Relaxed crystal structures

CuAgBi (I4/mmm), relaxed in r2SCAN+rVV10:
{"group": "I4/mmm", "cell": {"a": 4.293, "c": 12.873}, "sites": [["Cu", "4c", 0, 0.5, 0], ["Ag", "4e", 0, 0, 0.1204], ["Bi", "4e", 0, 0, 0.3518]]}

CuAgBi (P3), relaxed in r2SCAN+rVV10:
{"group": "P3", "cell": {"a": 4.941, "c": 71.628}, "sites": [["Cu", "1a", 0, 0, 0], ["Cu", "3d", 0.4988, -0.0024, 0.0004], ["Cu", "1b", "1/3", "2/3", 0.0292], ["Cu", "3d", 0.8338, 0.6677, 0.0294], ["Cu", "1c", "2/3", "1/3", 0.0583], ["Cu", "3d", 0.1667, 0.3335, 0.0585], ["Cu", "1a", 0, 0, 0.0875], ["Cu", "3d", 0.5008, 0.0009, 0.0874], ["Cu", "1b", "1/3", "2/3", 0.1162], ["Cu", "3d", 0.831, 0.6651, 0.1166], ["Cu", "1c", "2/3", "1/3", 0.1468], ["Cu", "3d", 0.1758, 0.3339, 0.1451], ["Ag", "3d", 0.3374, 0.0039, 0.1786], ["Ag", "3d", 0.6669, -0.0003, 0.2118], ["Ag", "1a", 0, 0, 0.245], ["Ag", "1b", "1/3", "2/3", 0.2449], ["Ag", "1c", "2/3", "1/3", 0.2449], ["Ag", "3d", 0.3337, -0.0001, 0.278], ["Ag", "3d", 0.6674, 0.0002, 0.3112], ["Ag", "1a", 0, 0, 0.3446], ["Ag", "1b", "1/3", "2/3", 0.3442], ["Ag", "1c", "2/3", "1/3", 0.3443], ["Ag", "3d", 0.3345, -0.0006, 0.3775], ["Ag", "3d", 0.6625, 0.0007, 0.4107], ["Bi", "1a", 0, 0, 0.4447], ["Bi", "1b", "1/3", "2/3", 0.4645], ["Bi", "1c", "2/3", "1/3", 0.4895], ["Bi", "1a", 0, 0, 0.5112], ["Bi", "1b", "1/3", "2/3", 0.5354], ["Bi", "1c", "2/3", "1/3", 0.5572], ["Bi", "1a", 0, 0, 0.5814], ["Bi", "1b", "1/3", "2/3", 0.603], ["Bi", "1c", "2/3", "1/3", 0.6271], ["Bi", "1a", 0, 0, 0.6491], ["Bi", "1b", "1/3", "2/3", 0.6728], ["Bi", "1c", "2/3", "1/3", 0.695], ["Bi", "1a", 0, 0, 0.7184], ["Bi", "1b", "1/3", "2/3", 0.7407], ["Bi", "1c", "2/3", "1/3", 0.7643], ["Bi", "1a", 0, 0, 0.7864], ["Bi", "1b", "1/3", "2/3", 0.8103], ["Bi", "1c", "2/3", "1/3", 0.8321], ["Bi", "1a", 0, 0, 0.8559], ["Bi", "1b", "1/3", "2/3", 0.8781], ["Bi", "1c", "2/3", "1/3", 0.9017], ["Bi", "1a", 0, 0, 0.9238], ["Bi", "1b", "1/3", "2/3", 0.9479], ["Bi", "1c", "2/3", "1/3", 0.9681]]}

CuAgBi (P1), relaxed in r2SCAN+rVV10:
{"group": "P1", "cell": {"a": 4.936, "b": 4.537, "c": 68.773, "alpha": 90.7, "beta": 91.93, "gamma": 89.98}, "sites": [["Cu", "1a", 0, 0, 0], ["Cu", "1a", 0.4996, -0.0061, -0.0002], ["Cu", "1a", 0.2491, 0.4968, -0.0005], ["Cu", "1a", 0.7503, 0.498, -0.0006], ["Cu", "1a", 0.0143, 0.3202, 0.0294], ["Cu", "1a", 0.5146, 0.3233, 0.0291], ["Cu", "1a", 0.2654, 0.8202, 0.0293], ["Cu", "1a", 0.7637, 0.8208, 0.0293], ["Cu", "1a", 0.0283, 0.6456, 0.059], ["Cu", "1a", 0.5285, 0.6442, 0.059], ["Cu", "1a", 0.2796, 0.1446, 0.0589], ["Cu", "1a", 0.7781, 0.1456, 0.059], ["Cu", "1a", 0.0433, -0.031, 0.0886], ["Cu", "1a", 0.5438, -0.0319, 0.0887], ["Cu", "1a", 0.292, 0.4672, 0.0886], ["Cu", "1a", 0.7921, 0.4695, 0.0887], ["Cu", "1a", 0.0545, 0.2908, 0.1181], ["Cu", "1a", 0.5546, 0.2936, 0.1184], ["Cu", "1a", 0.3089, 0.79, 0.1181], ["Cu", "1a", 0.8102, 0.7943, 0.1185], ["Cu", "1a", 0.0785, 0.606, 0.1477], ["Cu", "1a", 0.5823, 0.6285, 0.1479], ["Cu", "1a", 0.3137, 0.1061, 0.1476], ["Cu", "1a", 0.8103, 0.1285, 0.1481], ["Ag", "1a", 1.0398, -0.0821, 0.1791], ["Ag", "1a", 0.3903, 0.4168, 0.179], ["Ag", "1a", 0.5525, -0.08, 0.1999], ["Ag", "1a", 0.8968, 0.4205, 0.1999], ["Ag", "1a", 1.0606, -0.0758, 0.2218], ["Ag", "1a", 0.4084, 0.4241, 0.2217], ["Ag", "1a", 0.5706, -0.0718, 0.2435], ["Ag", "1a", 0.9185, 0.4283, 0.2435], ["Ag", "1a", 1.0812, -0.0676, 0.2651], ["Ag", "1a", 0.4278, 0.4324, 0.265], ["Ag", "1a", 0.5915, -0.0634, 0.2868], ["Ag", "1a", 0.9377, 0.4365, 0.2868], ["Ag", "1a", 1.1014, -0.0595, 0.3083], ["Ag", "1a", 0.4477, 0.4406, 0.3083], ["Ag", "1a", 0.6105, -0.0554, 0.3301], ["Ag", "1a", 0.9578, 0.4445, 0.33], ["Ag", "1a", 1.1187, -0.0515, 0.3516], ["Ag", "1a", 0.4683, 0.4485, 0.3516], ["Ag", "1a", 0.6273, -0.0475, 0.3734], ["Ag", "1a", 0.9776, 0.4525, 0.3734], ["Ag", "1a", 1.1373, -0.0435, 0.395], ["Ag", "1a", 0.4877, 0.4565, 0.3951], ["Ag", "1a", 0.6426, -0.0396, 0.4166], ["Ag", "1a", 1.0015, 0.4606, 0.4168], ["Bi", "1a", 1.0665, -0.0352, 0.4492], ["Bi", "1a", 0.5016, 0.4642, 0.4452], ["Bi", "1a", 0.5551, 0.4693, 0.4946], ["Bi", "1a", 0.9716, -0.0307, 0.4953], ["Bi", "1a", 0.0977, -0.022, 0.5419], ["Bi", "1a", 0.5118, 0.4776, 0.5405], ["Bi", "1a", 0.6367, 0.4858, 0.5886], ["Bi", "1a", 1.0498, -0.0144, 0.5886], ["Bi", "1a", 0.1745, -0.0059, 0.6355], ["Bi", "1a", 0.5883, 0.4938, 0.6347], ["Bi", "1a", 0.7123, 0.5022, 0.6823], ["Bi", "1a", 0.1255, 0.002, 0.6821], ["Bi", "1a", 0.2481, 0.0104, 0.7293], ["Bi", "1a", 0.6607, 0.5101, 0.7286], ["Bi", "1a", 0.7831, 0.5187, 0.7761], ["Bi", "1a", 0.1981, 0.0186, 0.776], ["Bi", "1a", 0.3173, 0.0268, 0.8228], ["Bi", "1a", 0.728, 0.5267, 0.822], ["Bi", "1a", 0.8514, 0.5397, 0.8703], ["Bi", "1a", 0.2696, 0.0395, 0.8706], ["Bi", "1a", 0.3793, 0.0445, 0.9162], ["Bi", "1a", 0.7925, 0.5444, 0.9152], ["Bi", "1a", 0.9851, 0.7106, 0.965], ["Bi", "1a", 0.4805, 0.2762, 0.9651]]}

CuAgBi (P1), relaxed in r2SCAN+rVV10:
{"group": "P1", "cell": {"a": 4.848, "b": 4.349, "c": 87.966, "alpha": 91.15, "beta": 91.57, "gamma": 63.33}, "sites": [["Cu", "1a", 0, 0, 0], ["Cu", "1a", 0.5539, 0.5782, 0.0062], ["Cu", "1a", 0.098, 0.4646, 0.0131], ["Cu", "1a", 0.644, 0.033, 0.0198], ["Cu", "1a", 0.193, 0.9242, 0.0268], ["Cu", "1a", 0.7389, 0.4902, 0.0336], ["Cu", "1a", 0.2836, 0.3852, 0.0405], ["Cu", "1a", 0.8273, 0.9509, 0.0472], ["Cu", "1a", 0.3732, 0.847, 0.0541], ["Cu", "1a", 0.9188, 0.4106, 0.061], ["Cu", "1a", 0.4637, 0.3082, 0.0678], ["Cu", "1a", 1.0093, 0.8708, 0.0746], ["Cu", "1a", 0.5551, 0.7684, 0.0814], ["Cu", "1a", 0.1012, 0.3307, 0.0883], ["Cu", "1a", 0.6465, 0.2285, 0.0951], ["Cu", "1a", 0.1921, 0.7915, 0.1019], ["Cu", "1a", 0.7373, 0.6885, 0.1087], ["Cu", "1a", 0.2839, 0.2526, 0.1156], ["Cu", "1a", 0.8282, 0.1479, 0.1224], ["Cu", "1a", 0.3732, 0.7162, 0.1293], ["Cu", "1a", 0.9183, 0.6067, 0.136], ["Cu", "1a", 0.4641, 0.1796, 0.143], ["Cu", "1a", 1.0081, 0.0634, 0.1499], ["Cu", "1a", 0.5576, 0.6458, 0.1567], ["Cu", "1a", 1.0968, 0.5171, 0.1632], ["Cu", "1a", 0.6388, 0.1292, 0.1706], ["Ag", "1a", 0.2095, -0.059, 0.1801], ["Ag", "1a", 0.8218, 0.6111, 0.1897], ["Ag", "1a", 0.441, 0.3156, 0.1995], ["Ag", "1a", 1.0527, 0.0101, 0.2106], ["Ag", "1a", 0.6685, 0.7078, 0.2206], ["Ag", "1a", 0.2856, 0.4036, 0.2308], ["Ag", "1a", 0.9006, 0.1005, 0.2414], ["Ag", "1a", 0.517, 0.7965, 0.2516], ["Ag", "1a", 0.1332, 0.4929, 0.2619], ["Ag", "1a", 0.7489, 0.1899, 0.2723], ["Ag", "1a", 0.3647, 0.8861, 0.2826], ["Ag", "1a", 0.9809, 0.5829, 0.293], ["Ag", "1a", 0.5968, 0.2793, 0.3033], ["Ag", "1a", 0.2132, 0.9762, 0.3136], ["Ag", "1a", 0.8285, 0.6724, 0.324], ["Ag", "1a", 0.4449, 0.3693, 0.3343], ["Ag", "1a", 0.0609, 0.0652, 0.3446], ["Ag", "1a", 0.6764, 0.7623, 0.355], ["Ag", "1a", 0.2925, 0.4584, 0.3653], ["Ag", "1a", 0.9088, 0.1549, 0.3755], ["Ag", "1a", 0.5226, 0.8524, 0.386], ["Ag", "1a", 0.1383, 0.5488, 0.3963], ["Ag", "1a", 0.7562, 0.244, 0.4064], ["Ag", "1a", 0.3768, 0.9387, 0.4171], ["Ag", "1a", 0.0011, 0.6311, 0.4274], ["Ag", "1a", 0.6272, 0.3225, 0.4373], ["Bi", "1a", 0.2289, 1.029, 0.452], ["Bi", "1a", -0.0418, 0.6732, 0.4736], ["Bi", "1a", 0.5283, 0.3973, 0.4945], ["Bi", "1a", 0.2748, 1.0328, 0.5156], ["Bi", "1a", 0.8301, 0.7648, 0.5374], ["Bi", "1a", 0.571, 0.403, 0.558], ["Bi", "1a", 0.1201, 0.1377, 0.5803], ["Bi", "1a", 0.8593, 0.7766, 0.6007], ["Bi", "1a", 0.4054, 0.5127, 0.6232], ["Bi", "1a", 0.1424, 0.1527, 0.6435], ["Bi", "1a", 0.6874, 0.8894, 0.6661], ["Bi", "1a", 0.4232, 0.53, 0.6863], ["Bi", "1a", -0.032, 0.2667, 0.709], ["Bi", "1a", 0.7039, 0.9073, 0.7292], ["Bi", "1a", 0.2489, 0.6437, 0.7518], ["Bi", "1a", -0.0144, 0.284, 0.7721], ["Bi", "1a", 0.5314, 1.0199, 0.7946], ["Bi", "1a", 0.2698, 0.6595, 0.815], ["Bi", "1a", 0.8175, 0.3947, 0.8373], ["Bi", "1a", 0.5582, 1.0333, 0.8579], ["Bi", "1a", 0.1097, 0.766, 0.8799], ["Bi", "1a", 0.8542, 0.4033, 0.9008], ["Bi", "1a", 0.4135, 0.1303, 0.9222], ["Bi", "1a", 0.1623, 0.7656, 0.9438], ["Bi", "1a", 0.7414, 0.4822, 0.9644], ["Bi", "1a", 0.4399, 0.1369, 0.9863]]}

CuAgBi (P63/mmc), relaxed in r2SCAN+rVV10:
{"group": "P6_3/mmc", "cell": {"a": 4.857, "c": 5.675}, "sites": [["Ag", "2a", 0, 0, 0], ["Bi", "2c", "1/3", "2/3", 0.25], ["Cu", "2d", "1/3", "2/3", 0.75]]}

CuAgBi (P1), relaxed in r2SCAN+rVV10:
{"group": "P1", "cell": {"a": 4.769, "b": 4.902, "c": 66.677, "alpha": 91.09, "beta": 91.02, "gamma": 89.86}, "sites": [["Cu", "1a", 0, 0, 0], ["Cu", "1a", 0.5002, -0.093, -0.0001], ["Cu", "1a", -0.0825, 0.4999, 0.0004], ["Cu", "1a", 0.4179, 0.4077, 0.0004], ["Cu", "1a", 0.2141, 0.2119, 0.0299], ["Cu", "1a", 0.7142, 0.2092, 0.0282], ["Cu", "1a", 0.2139, 0.7124, 0.0281], ["Cu", "1a", 0.7138, 0.7106, 0.0299], ["Cu", "1a", -0.0293, -0.0323, 0.0573], ["Cu", "1a", 0.4708, -0.0317, 0.0573], ["Cu", "1a", -0.0289, 0.4684, 0.0573], ["Cu", "1a", 0.4712, 0.4688, 0.0573], ["Cu", "1a", 0.2279, 0.2256, 0.0855], ["Cu", "1a", 0.7279, 0.2256, 0.0853], ["Cu", "1a", 0.228, 0.7256, 0.0855], ["Cu", "1a", 0.728, 0.7255, 0.0857], ["Cu", "1a", -0.0153, -0.0131, 0.1138], ["Cu", "1a", 0.4848, -0.0139, 0.1136], ["Cu", "1a", -0.0148, 0.4796, 0.1136], ["Cu", "1a", 0.4852, 0.4788, 0.1138], ["Cu", "1a", 0.2415, 0.2412, 0.143], ["Cu", "1a", 0.7415, 0.2395, 0.143], ["Cu", "1a", 0.2421, 0.7405, 0.1404], ["Cu", "1a", 0.7421, 0.739, 0.1405], ["Ag", "1a", -0.0006, -0.062, 0.1718], ["Ag", "1a", 0.4993, 0.5574, 0.1718], ["Ag", "1a", 0.5044, 0.0732, 0.1926], ["Ag", "1a", 1.0047, 0.4328, 0.1926], ["Ag", "1a", 0.01, -0.0663, 0.2148], ["Ag", "1a", 0.5103, 0.5838, 0.2148], ["Ag", "1a", 0.5157, 0.0916, 0.2365], ["Ag", "1a", 1.0156, 0.4369, 0.2365], ["Ag", "1a", 0.0211, -0.0587, 0.2582], ["Ag", "1a", 0.5212, 0.5983, 0.2582], ["Ag", "1a", 0.5264, 0.1046, 0.2799], ["Ag", "1a", 1.027, 0.4463, 0.2799], ["Ag", "1a", 0.0319, -0.0483, 0.3015], ["Ag", "1a", 0.5324, 0.6102, 0.3015], ["Ag", "1a", 0.5375, 0.1155, 0.3232], ["Ag", "1a", 1.038, 0.4577, 0.3232], ["Ag", "1a", 0.0432, -0.0356, 0.3449], ["Ag", "1a", 0.5434, 0.6199, 0.3449], ["Ag", "1a", 0.5488, 0.125, 0.3667], ["Ag", "1a", 1.0489, 0.4706, 0.3667], ["Ag", "1a", 0.0543, -0.024, 0.3886], ["Ag", "1a", 0.5544, 0.6306, 0.3886], ["Ag", "1a", 0.5596, 0.1329, 0.4101], ["Ag", "1a", 1.0598, 0.4847, 0.4101], ["Bi", "1a", 0.0671, 0.0281, 0.4401], ["Bi", "1a", 0.5676, 0.61, 0.4398], ["Bi", "1a", 0.5812, 0.5357, 0.4886], ["Bi", "1a", 1.0823, 0.1311, 0.4886], ["Bi", "1a", 0.0927, 0.0436, 0.5363], ["Bi", "1a", 0.594, 0.641, 0.5362], ["Bi", "1a", 0.6046, 0.553, 0.5846], ["Bi", "1a", 1.106, 0.1512, 0.5845], ["Bi", "1a", 0.1164, 0.0628, 0.6323], ["Bi", "1a", 0.6178, 0.6612, 0.6322], ["Bi", "1a", 0.6281, 0.5736, 0.6806], ["Bi", "1a", 0.1295, 0.1717, 0.6806], ["Bi", "1a", 0.1398, 0.0839, 0.7284], ["Bi", "1a", 0.6413, 0.6832, 0.7283], ["Bi", "1a", 0.6514, 0.5967, 0.7769], ["Bi", "1a", 0.1528, 0.1931, 0.7769], ["Bi", "1a", 0.1628, 0.1059, 0.8241], ["Bi", "1a", 0.6641, 0.7066, 0.8242], ["Bi", "1a", 0.6748, 0.6213, 0.8738], ["Bi", "1a", 0.1762, 0.2149, 0.8737], ["Bi", "1a", 0.1858, 0.1317, 0.9198], ["Bi", "1a", 0.6874, 0.7286, 0.9198], ["Bi", "1a", 1.1992, 0.6847, 0.9672], ["Bi", "1a", 0.6988, 0.2054, 0.9672]]}

CuAgBi (P1), relaxed in r2SCAN+rVV10:
{"group": "P1", "cell": {"a": 4.873, "b": 4.432, "c": 89.767, "alpha": 89.03, "beta": 90.39, "gamma": 58.88}, "sites": [["Cu", "1a", 0, 0, 0], ["Cu", "1a", 0.4782, 0.0436, 0.0004], ["Cu", "1a", -0.0165, 0.5145, 0.0134], ["Cu", "1a", 0.4846, 0.5195, 0.0139], ["Cu", "1a", -0.0163, 0.0096, 0.0273], ["Cu", "1a", 0.4834, 0.0118, 0.0277], ["Cu", "1a", -0.0136, 0.5029, 0.041], ["Cu", "1a", 0.4863, 0.5037, 0.0414], ["Cu", "1a", -0.0093, -0.0046, 0.0548], ["Cu", "1a", 0.4908, -0.0044, 0.0551], ["Cu", "1a", -0.005, 0.4877, 0.0685], ["Cu", "1a", 0.4949, 0.488, 0.0688], ["Cu", "1a", -0.0005, -0.0197, 0.0823], ["Cu", "1a", 0.4999, -0.02, 0.0825], ["Cu", "1a", 0.0043, 0.4726, 0.0959], ["Cu", "1a", 0.5043, 0.4725, 0.0963], ["Cu", "1a", 0.0091, -0.035, 0.1097], ["Cu", "1a", 0.5093, -0.0355, 0.11], ["Cu", "1a", 0.0144, 0.4577, 0.1233], ["Cu", "1a", 0.5149, 0.456, 0.1239], ["Cu", "1a", 0.0203, -0.0493, 0.137], ["Cu", "1a", 0.5203, -0.0517, 0.1375], ["Cu", "1a", 0.0273, 0.4454, 0.1506], ["Cu", "1a", 0.528, 0.4395, 0.1518], ["Cu", "1a", 0.0369, -0.0554, 0.164], ["Cu", "1a", 0.54, -0.075, 0.1648], ["Ag", "1a", 0.0589, 0.4393, 0.1797], ["Ag", "1a", 0.6983, 0.1414, 0.189], ["Ag", "1a", 0.3414, 0.826, 0.1979], ["Ag", "1a", 0.9738, 0.5236, 0.2098], ["Ag", "1a", 0.6102, 0.2187, 0.2198], ["Ag", "1a", 0.2493, 0.9064, 0.2297], ["Ag", "1a", 0.8844, 0.5992, 0.2405], ["Ag", "1a", 0.5206, 0.2902, 0.2507], ["Ag", "1a", 0.157, 0.9816, 0.2609], ["Ag", "1a", 0.793, 0.673, 0.2714], ["Ag", "1a", 0.4287, 0.365, 0.2817], ["Ag", "1a", 0.0645, 0.0557, 0.292], ["Ag", "1a", 0.6999, 0.7473, 0.3024], ["Ag", "1a", 0.3359, 0.4381, 0.3127], ["Ag", "1a", 0.9721, 0.13, 0.3231], ["Ag", "1a", 0.6084, 0.8208, 0.3334], ["Ag", "1a", 0.2446, 0.5127, 0.3437], ["Ag", "1a", 0.8798, 0.2043, 0.3541], ["Ag", "1a", 0.5145, 0.8961, 0.3644], ["Ag", "1a", 0.1506, 0.5877, 0.3746], ["Ag", "1a", 0.7872, 0.2793, 0.3851], ["Ag", "1a", 0.4245, 0.9711, 0.3955], ["Ag", "1a", 0.0618, 0.6603, 0.4056], ["Ag", "1a", 0.6936, 0.3537, 0.4161], ["Ag", "1a", 0.325, 1.0456, 0.4266], ["Ag", "1a", -0.033, 0.7345, 0.4366], ["Bi", "1a", 0.6335, 0.4179, 0.4499], ["Bi", "1a", 0.2048, 1.1165, 0.4737], ["Bi", "1a", 0.9118, 0.783, 0.4927], ["Bi", "1a", 0.4694, 0.4795, 0.5162], ["Bi", "1a", 0.188, 0.1403, 0.5353], ["Bi", "1a", 0.7459, 0.8386, 0.5586], ["Bi", "1a", 0.4674, 0.4976, 0.5778], ["Bi", "1a", 0.0256, 0.1986, 0.6011], ["Bi", "1a", 0.7485, 0.8567, 0.6203], ["Bi", "1a", 0.3067, 0.5581, 0.6435], ["Bi", "1a", 1.0303, 0.2157, 0.6627], ["Bi", "1a", 0.5887, 0.9172, 0.6858], ["Bi", "1a", 0.3125, 0.5745, 0.7051], ["Bi", "1a", 0.8708, 0.2764, 0.7283], ["Bi", "1a", 0.5944, 0.9337, 0.7475], ["Bi", "1a", 0.1527, 0.6357, 0.7707], ["Bi", "1a", 0.8758, 0.2931, 0.7898], ["Bi", "1a", 0.4338, 0.9956, 0.8131], ["Bi", "1a", 1.1557, 0.6533, 0.8322], ["Bi", "1a", 0.7132, 0.3558, 0.8556], ["Bi", "1a", 0.4335, 0.0138, 0.8747], ["Bi", "1a", 0.9904, 0.7185, 0.8981], ["Bi", "1a", 0.7078, 0.3762, 0.9171], ["Bi", "1a", 0.2644, 0.0905, 0.9407], ["Bi", "1a", 0.9685, 0.75, 0.9596], ["Bi", "1a", 0.532, 0.533, 0.9828]]}

CuAgBi (P-1), relaxed in r2SCAN+rVV10:
{"group": "P-1", "cell": {"a": 4.337, "b": 4.856, "c": 54.539, "alpha": 87.18, "beta": 94.64, "gamma": 116.61}, "sites": [["Cu", "2i", 0.0949, 0.4239, 0.0836], ["Cu", "2i", 0.1612, 0.5952, 0.0389], ["Cu", "2i", 0.2352, 0.9644, 0.0715], ["Cu", "2i", 0.2094, 0.7719, 0.9945], ["Cu", "2i", 0.2687, 0.1399, 0.0275], ["Cu", "2i", 0.2493, 0.9477, 0.95], ["Cu", "2i", 0.3141, 0.316, 0.9833], ["Cu", "2i", 0.3699, 0.497, 0.939], ["Ag", "2i", 0.1727, 0.6279, 0.1304], ["Ag", "2i", -0.0233, 0.8285, 0.801], ["Ag", "2i", 0.3092, 0.7853, 0.1805], ["Ag", "2i", 0.1075, 0.9801, 0.8517], ["Ag", "2i", 0.2653, 0.1459, 0.9011], ["Ag", "2i", 0.4744, 0.2441, 0.1143], ["Ag", "2i", 0.2704, 0.4463, 0.7857], ["Ag", "2i", 0.6, 0.4026, 0.1644], ["Bi", "2i", 0.2455, 0.529, 0.7251], ["Bi", "2i", 0.1812, 0.6081, 0.6237], ["Bi", "2i", 0.194, 0.8559, 0.5159], ["Bi", "2i", 0.1187, 0.9118, 0.4143], ["Bi", "2i", 0.4444, -0.0656, 0.2357], ["Bi", "2i", 0.1299, 0.1586, 0.3062], ["Bi", "2i", 0.569, 0.3195, 0.6556], ["Bi", "2i", 0.4937, 0.3769, 0.5538]]}

CuAgBi (P-1), no spin, relaxed in r2SCAN+rVV10:
{"group": "P-1", "cell": {"a": 4.345, "b": 4.845, "c": 88.53, "alpha": 88.15, "beta": 94.43, "gamma": 116.44}, "sites": [["Cu", "2i", 0.4536, 0.7285, 0.0034], ["Cu", "2i", 0.0249, 0.186, 0.0102], ["Cu", "2i", 0.9321, 0.6435, 0.017], ["Cu", "2i", 0.5045, 0.1012, 0.0238], ["Cu", "2i", 0.4095, 0.5585, 0.0306], ["Cu", "2i", 0.9847, 0.0169, 0.0374], ["Cu", "2i", 0.8866, 0.4752, 0.0443], ["Cu", "2i", 0.4661, 0.9334, 0.0509], ["Cu", "2i", 0.363, 0.3916, 0.0579], ["Cu", "2i", 0.9501, 0.8503, 0.0648], ["Cu", "2i", 0.8341, 0.3042, 0.0715], ["Cu", "2i", 0.4373, 0.7685, 0.078], ["Cu", "2i", 0.301, 0.2299, 0.0853], ["Ag", "2i", 0.9366, 0.664, 0.0948], ["Ag", "2i", 0.6755, 0.0569, 0.1045], ["Ag", "2i", 0.3721, 0.4427, 0.1141], ["Ag", "2i", 0.0895, 0.8375, 0.1252], ["Ag", "2i", 0.798, 0.2277, 0.1353], ["Ag", "2i", 0.5069, 0.6159, 0.1453], ["Ag", "2i", 0.217, 0.0075, 0.1559], ["Ag", "2i", 0.9272, 0.3986, 0.1661], ["Ag", "2i", 0.6373, 0.7892, 0.1763], ["Ag", "2i", 0.3457, 0.1763, 0.1866], ["Ag", "2i", 0.0536, 0.5638, 0.1967], ["Ag", "2i", 0.7627, 0.9522, 0.2077], ["Ag", "2i", 0.4701, 0.3382, 0.2174], ["Bi", "2i", 0.1819, 0.724, 0.2306], ["Bi", "2i", 0.4961, 0.2689, 0.2546], ["Bi", "2i", 0.8764, 0.9668, 0.274], ["Bi", "2i", 0.1777, 0.4987, 0.2973], ["Bi", "2i", 0.5704, 0.2196, 0.3171], ["Bi", "2i", 0.8714, 0.7502, 0.3402], ["Bi", "2i", 0.2641, 0.471, 0.36], ["Bi", "2i", 0.565, 0.0019, 0.3831], ["Bi", "2i", 0.9583, 0.724, 0.4028], ["Bi", "2i", 0.2593, 0.2553, 0.4259], ["Bi", "2i", 0.6533, 0.9785, 0.4457], ["Bi", "2i", 0.9549, 0.5103, 0.4687], ["Bi", "2i", 0.3491, 0.234, 0.4885]]}
